Relaxed structures from a DFT study of these cases:
- an As dangling bond (backed by two Ga and one In) with added H near the interface of Al2O3 on In0.5Ga0.5As(110)
- an As dangling bond (backed by two Ga and one In) near the interface of Al2O3 on In0.5Ga0.5As(110)

They can include metastable forms and reference structures, such as a clean host or a free molecule. Learned potentials proposed many of the starting structures, and made any amorphous part.

A periodic cell (Al60As54Ga30H5In24O90, charge -1), relaxed in r2SCAN:
263
Lattice="11.849 0 0 0 12.4576 0 0.4713 -0.3127 30.4117" pbc="T T T"
As 1.644 4.16 0.097
As 1.626 8.271 0.155
As 7.342 8.295 0.16
As 1.621 0.012 0.281
As 7.807 4.177 0.425
Ga 3.09 6.226 0.455
Ga 9.053 1.929 0.659
Ga 8.875 6.49 0.658
Ga 8.921 10.055 0.724
Ga 2.765 2.13 0.803
Ga 2.737 10.335 0.787
As 7.709 12.308 0.787
H 8.518 12.318 2.069
In 0.212 4.169 2.321
In 0.273 8.25 2.415
In 6.103 4.203 2.492
As 10.428 6.237 2.533
In 6.045 8.244 2.457
In 0.158 12.389 2.477
As 4.451 2.148 2.551
As 10.483 2.065 2.617
As 4.418 6.199 2.553
As 4.397 10.297 2.585
As 10.442 10.268 2.621
In 5.847 -0.025 2.719
As 1.651 4.171 4.547
As 1.727 -0.021 4.593
Ga 8.999 2.041 4.649
Ga 3.034 2.124 4.605
As 7.667 4.136 4.597
Ga 3.116 6.18 4.643
Ga 9.04 6.208 4.625
As 1.726 8.246 4.6
As 7.628 8.259 4.568
Ga 8.985 10.336 4.64
As 7.608 -0.039 4.683
Ga 3.058 10.331 4.675
As 4.448 2.105 6.595
In 11.943 -0.015 6.653
As 10.377 2.077 6.702
In 6.057 4.153 6.686
As 4.434 6.198 6.722
As 10.368 6.178 6.707
In 6.04 8.263 6.674
In 11.95 8.26 6.669
As 4.444 10.338 6.7
As 10.362 10.349 6.683
In 5.993 0.002 6.799
In 0.181 4.138 6.753
As 1.695 8.214 8.747
Ga 3.038 10.291 8.749
As 7.661 -0.024 8.828
H 4.607 0.184 8.779
Ga 3.517 1.416 8.8
Ga 9.027 2.036 8.794
As 1.848 3.923 8.752
As 7.638 4.105 8.791
Ga 2.984 6.095 8.752
Ga 9.002 6.191 8.79
As 7.648 8.274 8.758
Ga 9.011 10.361 8.763
As 1.628 12.316 8.762
In 0.198 4.121 10.765
As 4.431 6.19 10.779
In 6.033 8.253 10.832
In 11.96 8.264 10.836
As 4.465 10.34 10.778
As 10.352 10.344 10.838
In 6.02 -0.001 10.899
In 11.945 -0.02 10.874
As 10.378 2.082 10.878
In 6.042 4.135 10.886
As 10.38 6.166 10.869
As 4.453 2.074 11.014
Ga 3.105 6.184 12.845
Ga 3.153 10.336 12.84
Ga 8.912 10.362 12.845
As 1.76 -0.06 12.92
Ga 8.985 2.048 12.941
As 1.734 4.123 12.934
Ga 9.004 6.185 12.94
As 7.61 8.238 12.936
As 1.748 8.273 12.893
As 7.603 -0.003 13.005
As 7.61 4.131 13.004
Ga 3.093 2.052 13.055
In 11.852 -0.095 14.852
In 11.959 8.348 14.94
As 10.268 10.303 14.856
As 4.574 10.416 14.86
As 10.458 2.073 14.951
In 12.038 4.131 15.027
As 4.369 6.184 14.966
As 10.432 6.202 14.995
In 5.997 8.234 15.02
In 5.989 4.105 15.101
As 4.448 2.012 15.182
In 6.248 0.011 15.293
Ga 2.616 6.478 16.683
Ga 3.04 10.353 16.737
As 1.595 -0.07 16.929
Ga 8.925 10.291 16.917
Ga 2.797 2.046 17.027
As 7.905 3.876 16.971
Ga 9.013 6.06 16.993
Ga 9.553 1.836 17.245
As 7.564 8.089 17.161
As 1.403 8.519 17.153
As 1.493 4.279 17.325
As 7.818 0.012 17.443
H 4.01 10.498 17.986
H 7.175 3.992 18.296
O 3.592 6.639 18.325
O 10.329 9.982 18.284
O 10.79 2.804 18.441
O 3.401 1.444 18.913
O 9.972 5.542 18.855
O 10.455 0.466 19.07
O 4.976 4.059 19.14
Al 11.325 4.418 19.064
Al 10.983 11.335 19.201
Al 2.099 0.14 19.289
Al 3.78 5.276 19.394
Al 3.859 7.84 19.579
Al 7.036 8.436 19.606
O 5.156 9.021 19.574
Al 9.736 9.096 19.719
O 8.042 9.866 19.679
O 0.788 11.172 19.738
O 8.759 7.655 19.882
Al 11.157 1.811 19.955
Al 4.021 2.677 20
O 6.264 11.559 20.065
O 2.775 4.075 20.242
O 1.101 1.359 20.276
Al 9.001 6.02 20.252
Al 4.849 10.609 20.317
O 3.194 11.28 20.258
O 5.934 2.294 20.421
Al 6.241 4.011 20.392
O 0.721 5.706 20.428
O 2.3 8.363 20.361
O 7.345 5.383 20.539
O 4.512 6.488 20.527
Al 1.885 10.104 20.541
O 10.943 3.602 20.728
O 11.285 8.534 20.666
Al 6.312 0.668 20.758
O 10.062 10.73 20.764
Al 8.1 11.193 20.757
Al 0.79 7.394 20.905
O 8.041 0.518 21.114
O 6.687 7.941 21.385
Al 1.658 4.61 21.5
Al 5.931 6.315 21.606
O 10.669 1.198 21.702
O 3.544 2.141 21.688
Al 1.851 1.781 21.803
O 5.443 4.492 21.921
O 9.828 5.923 21.874
Al 11.173 9.945 21.97
O 5.24 0.407 22.08
O 4.969 10.18 22.098
Al 9.008 1.401 22.234
Al 10.218 4.19 22.241
O 1.182 9.961 22.157
O 7.752 10.476 22.388
O 1.133 3.197 22.533
Al 6.446 9.25 22.54
O 8.743 3.137 22.606
O 2.619 5.434 22.727
O 0.566 7.083 22.72
O 1.414 0.494 22.97
Al 4.82 1.968 23.003
Al 10.625 7.147 23.003
Al 11.466 0.418 23.067
O 5.193 6.59 23.178
O 10.411 8.875 23.176
Al 4.752 11.598 23.235
Al 4.319 5.023 23.343
O 11.028 11.237 23.295
O 8.933 0.43 23.716
O 11.126 4.378 23.734
Al 1.96 9.661 23.719
O 2.888 8.179 23.828
O 6.449 1.96 23.892
Al 1.958 6.618 23.921
Al 7.95 11.376 23.942
Al 7.594 3.297 24.107
O 4.274 3.414 24.057
O 3.205 10.889 24.14
O 4.089 0.727 24.166
O 6.127 8.737 24.178
O 6.252 11.678 24.189
Al 0.466 2.99 24.32
O 11.18 1.55 24.383
Al 4.522 7.649 24.408
Al 2.344 0.563 24.498
O 6.931 4.758 24.644
O 10.122 6.712 24.626
Al 10.707 10.031 24.593
O 3.591 6.027 24.917
O 0.689 9.675 24.91
O 2.062 2.236 24.967
O 8.85 10.261 24.951
Al 9.498 1.271 25.235
Al 5.996 0.655 25.279
O 8.819 2.915 25.347
Al 11.23 5.333 25.274
O 0.9 6.4 25.395
Al 3.689 2.793 25.594
O 12.094 3.842 25.878
Al 6.548 8.52 25.897
O 7.716 0.465 25.964
Al 3.325 11.03 25.98
O 2.051 -0.202 26.052
O 7.519 7.022 26.064
O 4.815 8.185 26.129
Al 9.27 7.038 26.158
O 5.023 1.813 26.34
Al 6.851 5.318 26.275
O 4.934 11.478 26.308
O 10.764 10.33 26.36
Al 3.774 5.613 26.649
O 2.986 3.992 26.752
O 10.186 5.648 26.765
O 2.517 9.713 26.825
Al 0.646 9.957 26.766
Al 8.978 10.107 26.782
O 10.079 1.416 26.885
O 7.131 9.829 26.923
O 5.371 5.439 27.064
Al 1.175 6.831 27.143
Al 8.983 3.059 27.151
Al 1.319 3.677 27.293
O 9.446 8.38 27.282
O 2.894 6.969 27.432
O 7.734 4.323 27.472
Al 3.731 8.572 27.527
O 12.139 8.289 27.575
Al 7.924 0.351 27.732
Al 5.757 10.747 27.697
O 0.94 1.97 27.823
Al 1.758 0.316 27.851
O 0.729 5.292 27.953
O 0.489 11.455 27.956
O 9.074 11.472 27.976
Al 4.97 1.23 28.087
O 3.403 0.57 28.232
Al 11.083 1.856 28.247
O 6.284 -0.109 28.301
O 8.03 2.006 28.267
O 10.404 3.509 28.311
Al 10.845 5.216 28.359
O 4.734 9.597 28.483
Al 10.659 8.264 28.623
Al 10.72 11.487 28.794
Al 6.95 3.344 28.854
O 5.425 2.598 29.023
O 10.503 6.619 29.348
O 10.695 0.709 29.503
O 10.579 9.82 29.487
H 4.631 5.923 29.717

A periodic cell (Al60As54Ga30H5In24O90, net moment 1 μB), relaxed in r2SCAN:
263
Lattice="11.849 0 0 0 12.4576 0 0.4713 -0.3127 30.4117" pbc="T T T"
As 1.614 4.121 0.115
As 1.608 8.23 0.168
As 7.337 8.276 0.161
As 1.588 12.417 0.305
As 7.811 4.175 0.44
Ga 3.068 6.18 0.47
Ga 9.054 1.932 0.661
Ga 8.882 6.486 0.671
Ga 8.906 10.052 0.718
Ga 2.716 2.079 0.827
Ga 2.707 10.292 0.824
As 7.706 12.302 0.783
H 8.507 12.312 2.069
In 0.189 4.116 2.342
In 0.258 8.212 2.428
In 6.094 4.147 2.503
In 6.029 8.193 2.453
In 0.121 12.331 2.499
As 10.459 2.016 2.645
As 4.425 2.095 2.559
As 4.402 6.141 2.566
As 10.419 6.197 2.556
As 4.373 10.236 2.614
As 10.408 10.216 2.634
In 5.813 12.377 2.684
Ga 3.008 1.982 4.616
As 1.663 4.072 4.555
As 7.64 4.074 4.622
Ga 8.998 6.153 4.625
As 1.709 8.183 4.614
As 7.59 8.203 4.584
As 1.666 12.34 4.625
Ga 8.969 1.98 4.67
Ga 3.092 6.118 4.653
Ga 3.039 10.274 4.708
Ga 8.96 10.272 4.655
As 7.575 12.355 4.657
As 4.421 1.92 6.614
In 11.898 4.019 6.633
As 10.343 1.913 6.737
In 6.005 4.001 6.712
As 4.403 6.085 6.728
As 10.328 6.113 6.706
In 5.995 8.159 6.685
In 11.914 8.194 6.661
As 10.33 10.283 6.705
As 4.403 10.241 6.764
In 0.154 12.321 6.795
In 6.002 12.31 6.757
As 1.653 8.224 8.747
As 1.816 0.055 8.794
Ga 8.987 1.94 8.828
Ga 3.483 2.611 8.798
H 4.568 3.833 8.835
As 7.625 3.996 8.804
As 1.563 4.116 8.773
Ga 2.98 6.138 8.766
Ga 8.97 6.075 8.791
As 7.603 8.152 8.773
Ga 8.957 10.24 8.763
Ga 2.944 10.338 8.791
As 7.601 12.326 8.838
As 4.394 6.057 10.812
In 5.985 8.123 10.842
In 11.906 8.148 10.815
As 4.4 10.199 10.828
As 10.312 10.238 10.832
In 11.992 12.275 10.772
As 10.324 1.866 10.945
In 5.962 3.954 10.85
In 11.897 3.962 10.904
As 10.315 6.057 10.893
In 5.971 12.284 10.899
As 4.391 1.877 11.002
Ga 8.862 10.23 12.825
Ga 3.077 6.035 12.86
Ga 8.908 6.018 12.934
As 1.705 8.105 12.866
As 7.564 8.109 12.948
Ga 3.095 10.175 12.909
As 1.709 12.23 12.93
Ga 3.042 1.867 13.038
Ga 8.912 1.892 13.007
As 1.703 3.957 12.964
As 7.54 3.965 13.006
As 7.51 12.295 13.032
In 11.82 8.083 14.803
As 10.262 10.15 14.801
In 11.873 12.187 14.892
As 4.359 6.027 14.978
As 10.315 5.964 14.97
As 4.412 10.138 15.039
As 10.428 1.862 15.051
In 6 3.949 15.146
In 12.005 3.963 15.069
In 6.003 8.061 15.058
As 4.393 1.899 15.177
In 6.002 12.256 15.229
Ga 2.577 6.326 16.653
Ga 2.701 9.921 16.794
Ga 8.98 10.051 16.869
Ga 2.791 1.958 17.043
As 1.624 12.213 17.002
As 7.926 3.701 17.073
Ga 9.027 5.912 17.065
As 1.048 8.148 17.097
As 7.907 12.275 17.106
As 7.58 7.946 17.206
As 1.498 4.167 17.331
Ga 9.704 1.783 17.427
O 3.572 6.688 18.247
H 3.468 9.5 18.22
O 10.383 10.028 18.262
H 7.217 3.806 18.411
O 10.879 2.886 18.512
O 3.424 1.49 18.919
O 9.989 5.565 18.882
O 10.464 0.56 18.994
O 4.995 4.148 19.115
Al 11.04 11.409 19.145
Al 11.399 4.513 19.158
Al 2.147 0.176 19.33
Al 3.835 5.406 19.399
Al 3.883 8.037 19.365
Al 7.092 8.514 19.627
O 5.292 9.142 19.559
O 8.096 9.958 19.648
Al 9.796 9.173 19.722
O 0.81 11.239 19.799
O 8.821 7.74 19.894
Al 11.207 1.884 20.001
Al 4.038 2.773 19.979
O 6.318 11.694 19.986
O 2.812 4.185 20.227
O 3.264 11.306 20.198
O 1.137 1.41 20.288
Al 9.019 6.098 20.268
O 2.31 8.406 20.302
Al 4.946 10.695 20.341
O 5.961 2.378 20.415
Al 6.265 4.101 20.365
O 0.703 5.738 20.396
O 4.57 6.681 20.415
O 7.366 5.47 20.516
Al 1.94 10.14 20.534
O 11.334 8.615 20.651
O 10.113 10.822 20.734
Al 6.349 0.759 20.776
O 10.976 3.654 20.786
Al 8.171 11.264 20.76
Al 0.821 7.447 20.865
O 8.089 0.6 21.09
O 6.759 8.021 21.398
Al 1.687 4.676 21.498
Al 5.921 6.43 21.557
O 10.696 1.224 21.682
O 3.578 2.214 21.666
Al 1.892 1.847 21.816
O 5.426 4.61 21.86
O 9.849 5.992 21.884
Al 11.234 10.021 21.952
O 5.26 0.458 22.066
O 5.034 10.256 22.096
Al 9.042 1.469 22.239
O 1.245 10.018 22.155
Al 10.229 4.265 22.271
O 7.795 10.561 22.38
O 1.174 3.263 22.534
O 8.769 3.199 22.616
Al 6.503 9.316 22.554
O 2.651 5.508 22.709
O 0.599 7.127 22.687
O 1.451 0.554 22.969
Al 4.843 2.025 22.997
Al 10.663 7.215 23.002
Al 11.503 0.476 23.065
O 5.203 6.678 23.142
O 10.455 8.944 23.149
Al 4.782 11.658 23.244
Al 4.354 5.099 23.326
O 11.07 11.297 23.285
O 8.97 0.493 23.711
O 11.16 4.446 23.743
Al 1.998 9.719 23.723
O 2.917 8.237 23.831
O 6.474 2.013 23.878
Al 1.989 6.68 23.912
O 4.305 3.479 24.034
Al 7.984 11.446 23.955
O 4.113 0.784 24.149
Al 7.612 3.351 24.117
O 3.248 10.939 24.142
O 6.169 8.8 24.181
O 6.283 11.739 24.183
Al 0.498 3.057 24.323
O 11.209 1.62 24.367
Al 4.554 7.713 24.4
Al 2.374 0.626 24.503
O 6.934 4.809 24.644
O 10.167 6.787 24.63
Al 10.74 10.085 24.581
O 3.635 6.081 24.905
O 0.72 9.732 24.904
O 8.883 10.313 24.942
O 2.096 2.301 24.96
Al 9.531 1.333 25.236
Al 6.018 0.702 25.288
O 8.842 2.973 25.349
Al 11.27 5.399 25.282
O 0.94 6.461 25.391
Al 3.722 2.867 25.581
O 12.128 3.901 25.882
Al 6.582 8.571 25.9
O 2.085 -0.144 26.049
O 7.747 0.511 25.954
Al 3.357 11.085 25.982
O 7.554 7.073 26.059
O 4.847 8.242 26.12
Al 9.305 7.095 26.161
O 5.035 1.863 26.331
Al 6.878 5.375 26.279
O 10.793 10.376 26.348
O 4.967 11.545 26.303
Al 3.807 5.674 26.643
O 3.016 4.053 26.747
O 10.222 5.705 26.765
O 2.545 9.769 26.822
Al 0.67 10.005 26.764
Al 9.012 10.158 26.779
O 10.114 1.475 26.882
O 7.163 9.886 26.918
O 5.402 5.505 27.07
Al 1.208 6.885 27.148
Al 9.014 3.116 27.155
Al 1.351 3.728 27.298
O 9.474 8.433 27.289
O 2.927 7.027 27.427
O 7.763 4.378 27.474
Al 3.764 8.627 27.516
O 12.166 8.34 27.577
Al 7.953 0.401 27.727
Al 5.788 10.802 27.694
Al 1.781 0.364 27.843
O 0.965 2.016 27.818
O 0.764 5.345 27.956
O 0.508 11.507 27.951
O 9.106 11.524 27.972
Al 4.983 1.279 28.087
O 6.31 -0.053 28.295
O 3.42 0.608 28.259
Al 11.108 1.907 28.255
O 8.057 2.056 28.255
O 10.431 3.562 28.315
Al 10.879 5.268 28.362
O 4.764 9.65 28.471
Al 10.688 8.306 28.631
Al 6.972 3.389 28.848
Al 10.744 11.53 28.808
O 5.444 2.654 29.003
O 10.523 6.661 29.355
O 10.708 0.758 29.51
O 10.592 9.861 29.498
H 4.603 5.874 29.727

A periodic cell (Al60As54Ga30H5In24O90, charge +1), relaxed in HSE06:
263
Lattice="11.849 0 0 0 12.4576 0 0.4713 -0.3127 30.4117" pbc="T T T"
As 1.67 4.138 0.138
As 1.64 8.226 0.18
As 7.363 8.258 0.17
As 1.649 12.446 0.296
As 7.819 4.134 0.421
Ga 3.114 6.195 0.481
Ga 9.08 1.902 0.624
Ga 8.905 6.451 0.643
Ga 8.951 10.019 0.709
Ga 2.74 10.3 0.8
As 7.761 12.275 0.819
Ga 2.78 2.105 0.853
H 8.588 12.288 2.092
In 0.239 4.129 2.333
In 0.291 8.213 2.421
In 6.069 8.216 2.448
In 6.135 4.165 2.486
As 10.454 6.197 2.543
In 0.18 12.36 2.465
As 10.507 2.033 2.61
As 4.48 2.118 2.622
As 4.461 6.165 2.576
As 10.474 10.238 2.62
As 4.425 10.26 2.587
In 5.859 12.397 2.671
Ga 9.024 2.021 4.624
As 1.721 4.112 4.556
As 7.676 4.107 4.61
Ga 3.149 6.158 4.646
Ga 9.034 6.202 4.6
As 1.758 8.214 4.604
As 7.641 8.255 4.561
Ga 9.024 10.312 4.63
As 1.746 12.378 4.596
As 7.633 12.398 4.631
Ga 3.064 2.027 4.667
Ga 3.102 10.293 4.672
In 0.143 -0.05 6.644
In 11.903 4.128 6.555
In 0.132 8.261 6.643
As 4.512 2.008 6.71
As 10.388 2.011 6.705
In 6.109 4.109 6.72
As 4.489 6.161 6.719
As 10.357 6.212 6.691
In 6.094 8.232 6.675
As 4.497 10.311 6.709
As 10.389 10.339 6.694
In 6.115 12.37 6.743
H 2.426 3.272 8.739
As 7.674 -0.051 8.834
Ga 3.401 1.561 8.832
Ga 9.046 2.017 8.801
As 7.69 4.093 8.797
As 1.467 4.469 8.766
Ga 9.036 6.186 8.8
Ga 3.126 6.312 8.764
As 1.691 8.299 8.753
As 7.67 8.253 8.771
Ga 3.12 10.295 8.758
Ga 9.04 10.331 8.771
As 1.685 12.321 8.78
As 4.478 6.165 10.813
As 4.503 10.316 10.794
As 10.376 10.334 10.842
In 6.098 -0.073 10.934
In 11.988 -0.056 10.915
As 10.383 2.014 10.892
In 6.088 4.106 10.863
As 10.372 6.198 10.901
In 6.082 8.232 10.856
In 11.988 8.268 10.875
As 4.497 2.009 10.951
In 11.927 4.107 10.991
Ga 3.13 6.176 12.878
As 1.77 8.252 12.909
Ga 3.182 10.309 12.87
Ga 8.935 10.346 12.863
As 1.763 -0.109 12.956
As 7.613 -0.02 13.039
Ga 8.993 2.031 12.976
As 1.788 4.085 12.964
As 7.61 4.108 12.994
Ga 8.991 6.181 12.974
As 7.615 8.236 12.967
Ga 3.103 1.974 13.052
In 11.852 -0.116 14.904
In 11.951 8.314 14.94
As 10.282 10.283 14.869
As 4.594 10.388 14.879
As 10.466 2.05 14.975
As 4.396 6.161 14.984
As 10.437 6.167 14.997
In 6.016 4.085 15.11
In 12.048 4.101 15.052
In 6.011 8.215 15.06
As 4.466 2.001 15.162
In 6.236 -0.006 15.324
Ga 2.62 6.452 16.698
Ga 3.027 10.303 16.736
As 1.639 -0.087 16.919
Ga 8.926 10.271 16.937
Ga 2.806 2.043 17.035
As 7.911 3.851 16.967
Ga 9.017 6.037 17.02
As 1.383 8.484 17.137
As 7.577 8.08 17.178
Ga 9.579 1.791 17.299
As 1.494 4.261 17.327
As 7.817 -0.01 17.441
H 3.986 10.408 17.993
H 7.105 3.997 18.238
O 3.587 6.636 18.335
O 10.325 9.986 18.297
O 10.793 2.816 18.452
O 3.39 1.457 18.901
O 9.957 5.542 18.854
O 10.47 0.479 19.032
O 4.978 4.061 19.148
Al 11.317 4.429 19.095
Al 10.972 11.339 19.219
Al 2.093 0.138 19.293
Al 3.794 5.285 19.416
Al 3.854 7.848 19.581
Al 7.03 8.443 19.628
O 5.156 9.026 19.584
Al 9.729 9.102 19.733
O 8.039 9.871 19.693
O 0.785 11.178 19.728
O 8.751 7.659 19.874
Al 11.158 1.815 19.96
Al 4.013 2.683 20.001
O 6.256 11.565 20.074
O 2.771 4.087 20.234
O 3.189 11.271 20.245
O 1.097 1.359 20.272
Al 8.987 6.026 20.256
O 2.283 8.363 20.342
Al 4.846 10.611 20.339
O 5.925 2.296 20.426
Al 6.23 4.012 20.412
O 0.701 5.701 20.414
O 7.337 5.38 20.538
O 4.515 6.504 20.528
Al 1.874 10.103 20.535
O 10.925 3.601 20.734
O 11.273 8.535 20.671
Al 6.302 0.671 20.773
O 10.061 10.735 20.769
Al 8.08 11.193 20.776
Al 0.776 7.392 20.901
O 8.032 0.519 21.116
O 6.687 7.945 21.397
Al 1.651 4.616 21.495
Al 5.926 6.32 21.613
O 10.657 1.189 21.687
O 3.534 2.144 21.679
Al 1.844 1.787 21.799
O 5.433 4.504 21.923
O 9.817 5.927 21.87
Al 11.17 9.943 21.98
O 5.221 0.407 22.083
O 4.964 10.182 22.109
Al 9.002 1.403 22.234
Al 10.2 4.194 22.242
O 1.178 9.957 22.151
O 7.742 10.48 22.404
O 1.126 3.203 22.52
O 8.734 3.135 22.61
Al 6.44 9.252 22.554
O 2.61 5.439 22.72
O 0.559 7.076 22.709
O 1.401 0.503 22.964
Al 4.805 1.968 23
Al 10.621 7.148 23.002
Al 11.455 0.418 23.058
O 5.182 6.59 23.178
O 10.415 8.875 23.187
Al 4.743 11.601 23.243
Al 4.307 5.027 23.341
O 11.029 11.238 23.297
O 8.929 0.432 23.713
O 11.121 4.382 23.72
Al 1.949 9.663 23.717
O 2.875 8.181 23.831
O 6.434 1.961 23.89
Al 1.951 6.618 23.915
O 4.262 3.414 24.046
Al 7.94 11.385 23.958
Al 7.582 3.292 24.113
O 3.188 10.897 24.133
O 4.076 0.733 24.166
O 6.119 8.728 24.183
O 6.24 11.683 24.193
Al 0.454 2.991 24.297
O 11.167 1.558 24.365
Al 4.51 7.648 24.403
Al 2.333 0.565 24.488
O 10.112 6.704 24.619
Al 10.706 10.038 24.6
O 6.918 4.744 24.658
O 3.581 6.026 24.909
O 0.683 9.686 24.913
O 2.048 2.237 24.962
O 8.857 10.275 24.958
Al 9.495 1.278 25.223
Al 5.988 0.666 25.27
Al 11.222 5.333 25.258
O 8.806 2.911 25.35
O 0.893 6.394 25.387
Al 3.682 2.786 25.578
O 12.077 3.838 25.854
Al 6.539 8.497 25.898
O 2.042 -0.199 26.04
O 7.704 0.462 25.953
Al 3.309 11.028 25.971
O 7.511 7.003 26.07
Al 9.259 7.023 26.147
O 4.807 8.168 26.123
O 5.004 1.8 26.34
Al 6.836 5.302 26.286
O 4.915 11.463 26.308
O 10.762 10.312 26.378
Al 3.769 5.611 26.638
O 2.982 3.986 26.735
O 10.184 5.642 26.753
O 2.509 9.71 26.82
Al 0.645 9.945 26.766
Al 8.969 10.091 26.78
O 10.073 1.407 26.873
O 7.123 9.809 26.918
O 5.358 5.431 27.074
Al 1.171 6.813 27.133
Al 8.966 3.04 27.151
Al 1.312 3.666 27.241
O 9.438 8.362 27.273
O 2.887 6.962 27.431
O 7.712 4.294 27.483
Al 3.725 8.565 27.508
O 12.143 8.271 27.578
Al 7.906 0.331 27.714
Al 5.744 10.725 27.683
Al 1.75 0.322 27.812
O 0.934 1.976 27.816
O 0.733 5.265 27.942
O 0.491 11.46 27.955
O 9.06 11.46 27.971
Al 4.951 1.199 28.079
O 3.38 0.551 28.248
Al 11.075 1.852 28.227
O 6.272 -0.134 28.293
O 8.03 1.977 28.27
O 10.389 3.499 28.306
Al 10.847 5.2 28.333
O 4.726 9.575 28.478
Al 10.654 8.246 28.602
Al 6.938 3.303 28.849
Al 10.711 11.475 28.761
O 5.422 2.549 29.036
O 10.504 6.596 29.338
O 10.688 0.705 29.49
O 10.574 9.806 29.473
H 4.673 5.893 29.756
